Relaxed structures: Cu(001) on Mg-ended KMgF3(001) (cubic perovskite structure)

The metal film is strained to fit the substrate, and the learned potential PET-MAD placed it. DFT then relaxed the substrate's upper half and the film's two nearest planes, with the rest of the film rigid.

The interface (52 Cu, 45 F, 15 K and 15 Mg atoms), relaxed in r2SCAN+rVV10:
127
Lattice="3.9621 7.9243 0 -7.9243 3.9621 0 0 0 29.0679" pbc="T T F"
F -1.981 1.981 5.5
F -5.943 5.943 5.5
F -1.981 5.943 5.5
F 1.981 5.943 5.5
F -1.981 9.905 5.5
K 0 0 5.567
K -3.962 3.962 5.567
K 0 3.962 5.567
K -3.962 7.924 5.567
K 0 7.924 5.567
F -3.962 1.981 7.494
Mg -1.981 1.981 7.466
F 0 1.981 7.494
F -5.943 3.962 7.494
F -1.981 3.962 7.494
F 1.981 3.962 7.494
Mg -5.943 5.943 7.466
F -3.962 5.943 7.494
Mg -1.981 5.943 7.466
F 0 5.943 7.494
Mg 1.981 5.943 7.466
F -1.981 7.924 7.494
F 1.981 7.924 7.494
F -3.962 9.905 7.494
Mg -1.981 9.905 7.466
K 0 0 9.465
F -1.981 1.981 9.465
K -3.962 3.962 9.465
K 0 3.962 9.465
F -5.943 5.943 9.465
F -1.981 5.943 9.465
F 1.981 5.943 9.465
K -3.962 7.924 9.465
K 0 7.924 9.465
F -1.981 9.905 9.465
Mg -1.979 1.982 11.439
Mg -5.944 5.946 11.442
Mg -1.983 5.942 11.439
Mg 1.983 5.939 11.44
Mg -1.982 9.906 11.438
F -3.961 1.981 11.466
F 0.003 1.979 11.46
F -5.942 3.967 11.468
F -1.981 3.963 11.453
F 1.98 3.96 11.457
F -3.966 5.944 11.464
F 0 5.943 11.469
F -1.981 7.924 11.463
F 1.981 7.922 11.471
F -3.962 9.906 11.453
F -1.953 2 13.423
F -2.003 5.931 13.426
F 2.001 5.904 13.432
F -2.001 9.916 13.422
K -0.002 0.002 13.453
K -3.967 3.961 13.455
K -0.002 3.969 13.456
F -5.948 5.967 13.452
K -3.956 7.92 13.458
K 0.003 7.922 13.454
F -3.972 1.991 15.379
Mg -1.991 1.992 15.368
F -1.991 3.968 15.44
Mg -5.95 5.941 15.4
Mg -1.974 5.937 15.372
F 0.017 5.929 15.403
Mg 1.994 5.955 15.378
F -1.986 7.909 15.403
F 2.01 7.935 15.384
Mg -1.984 9.895 15.367
F 0 2.045 15.506
F -5.997 3.967 15.464
F -3.973 5.91 15.502
F -3.957 9.884 15.454
F -5.901 7.922 15.562
Cu 0.137 2.55 18.044
Cu -5.653 7.788 18.019
Cu -3.181 3.481 18.104
Cu -6.516 4.387 18.072
Cu -1.069 4.728 18.116
Cu -4.381 5.649 18.057
Cu 3.187 7.162 18.112
Cu -0.143 8.085 18.119
Cu -3.486 9.011 18.092
Cu -1.988 1.354 18.203
Cu 1.052 5.957 18.165
Cu -2.26 6.876 18.162
Cu -1.347 10.195 18.197
Cu -0.274 0.91 19.916
Cu -1.502 3.049 19.918
Cu -4.862 3.98 19.916
Cu 0.62 4.241 19.899
Cu -2.744 5.181 19.911
Cu -6.082 6.098 19.856
Cu -0.604 6.392 19.939
Cu -3.974 7.319 19.897
Cu 1.533 7.61 19.948
Cu -1.832 8.53 19.941
Cu -5.177 9.431 19.901
Cu -3.047 10.672 19.92
Cu -3.648 1.831 19.953
Cu -1.973 1.369 21.775
Cu 0.16 2.588 21.775
Cu -3.192 3.502 21.775
Cu -6.545 4.417 21.775
Cu -1.059 4.721 21.775
Cu -4.412 5.636 21.775
Cu 1.074 5.94 21.775
Cu -2.278 6.855 21.775
Cu 3.208 7.16 21.775
Cu -5.631 7.769 21.775
Cu -0.145 8.074 21.775
Cu -3.497 8.988 21.775
Cu -1.364 10.207 21.775
Cu -0.297 0.912 23.555
Cu -3.65 1.826 23.555
Cu -1.516 3.045 23.555
Cu -4.869 3.959 23.555
Cu 0.617 4.264 23.555
Cu -2.735 5.179 23.555
Cu -6.088 6.093 23.555
Cu -0.602 6.398 23.555
Cu -3.954 7.312 23.555
Cu 1.532 7.617 23.555
Cu -1.821 8.531 23.555
Cu -5.174 9.445 23.555
Cu -3.04 10.665 23.555

The substrate's slab alone (45 F, 15 K and 15 Mg atoms), relaxed in r2SCAN+rVV10:
75
Lattice="3.9621 7.9243 0 -7.9243 3.9621 0 0 0 29.0679" pbc="T T F"
F -1.981 1.981 5.5
F -5.943 5.943 5.5
F -1.981 5.943 5.5
F 1.981 5.943 5.5
F -1.981 9.905 5.5
K 0 0 5.567
K -3.962 3.962 5.567
K 0 3.962 5.567
K -3.962 7.924 5.567
K 0 7.924 5.567
F -3.962 1.981 7.494
Mg -1.981 1.981 7.466
F 0 1.981 7.494
F -5.943 3.962 7.494
F -1.981 3.962 7.494
F 1.981 3.962 7.494
Mg -5.943 5.943 7.466
F -3.962 5.943 7.494
Mg -1.981 5.943 7.466
F 0 5.943 7.494
Mg 1.981 5.943 7.466
F -1.981 7.924 7.494
F 1.981 7.924 7.494
F -3.962 9.905 7.494
Mg -1.981 9.905 7.466
K 0 0 9.465
F -1.981 1.981 9.465
K -3.962 3.962 9.465
K 0 3.962 9.465
F -5.943 5.943 9.465
F -1.981 5.943 9.465
F 1.981 5.943 9.465
K -3.962 7.924 9.465
K 0 7.924 9.465
F -1.981 9.905 9.465
Mg -1.981 1.981 11.44
Mg -5.943 5.943 11.44
Mg -1.981 5.943 11.44
Mg 1.981 5.943 11.44
Mg -1.981 9.905 11.44
F -3.962 1.981 11.457
F 0 1.981 11.457
F -5.943 3.962 11.457
F -1.981 3.962 11.457
F 1.981 3.962 11.457
F -3.962 5.943 11.457
F 0 5.943 11.457
F -1.981 7.924 11.457
F 1.981 7.924 11.457
F -3.962 9.905 11.457
F -1.981 1.981 13.423
F -5.943 5.943 13.423
F -1.981 5.943 13.423
F 1.981 5.943 13.423
F -1.981 9.905 13.423
K 0 0 13.48
K -3.962 3.962 13.48
K 0 3.962 13.48
K -3.962 7.924 13.48
K 0 7.924 13.48
Mg -1.981 1.981 15.359
Mg -5.943 5.943 15.359
Mg -1.981 5.943 15.359
Mg 1.981 5.943 15.359
Mg -1.981 9.905 15.359
F -3.962 1.981 15.472
F 0 1.981 15.472
F -5.943 3.962 15.472
F -1.981 3.962 15.472
F 1.981 3.962 15.472
F -3.962 5.943 15.472
F 0 5.943 15.472
F -1.981 7.924 15.472
F 1.981 7.924 15.472
F -3.962 9.905 15.472

The strained film alone (52 Cu atoms), relaxed in r2SCAN+rVV10:
52
Lattice="3.9621 7.9243 0 -7.9243 3.9621 0 0 0 29.0679" pbc="T T F"
Cu -1.975 1.367 17.653
Cu 0.159 2.586 17.653
Cu -3.194 3.5 17.653
Cu -6.546 4.415 17.653
Cu -1.06 4.719 17.653
Cu -4.413 5.634 17.653
Cu 1.073 5.939 17.653
Cu -2.279 6.853 17.653
Cu 3.207 7.158 17.653
Cu -5.632 7.767 17.653
Cu -0.146 8.072 17.653
Cu -3.499 8.986 17.653
Cu -1.365 10.205 17.653
Cu -0.297 0.91 19.449
Cu -3.65 1.824 19.449
Cu -1.517 3.044 19.449
Cu -4.869 3.958 19.449
Cu 0.617 4.263 19.449
Cu -2.736 5.177 19.449
Cu -6.088 6.091 19.449
Cu -0.602 6.396 19.449
Cu -3.955 7.31 19.449
Cu 1.531 7.615 19.449
Cu -1.821 8.53 19.449
Cu -5.174 9.444 19.449
Cu -3.04 10.663 19.449
Cu -1.974 1.368 21.309
Cu 0.16 2.587 21.309
Cu -3.193 3.501 21.309
Cu -6.545 4.416 21.309
Cu -1.059 4.72 21.309
Cu -4.412 5.635 21.309
Cu 1.074 5.94 21.309
Cu -2.278 6.854 21.309
Cu 3.208 7.159 21.309
Cu -5.631 7.768 21.309
Cu -0.145 8.073 21.309
Cu -3.498 8.987 21.309
Cu -1.364 10.206 21.309
Cu -0.297 0.911 23.089
Cu -3.65 1.825 23.089
Cu -1.516 3.044 23.089
Cu -4.869 3.958 23.089
Cu 0.617 4.263 23.089
Cu -2.736 5.178 23.089
Cu -6.088 6.092 23.089
Cu -0.602 6.397 23.089
Cu -3.955 7.311 23.089
Cu 1.531 7.616 23.089
Cu -1.821 8.53 23.089
Cu -5.174 9.444 23.089
Cu -3.04 10.664 23.089
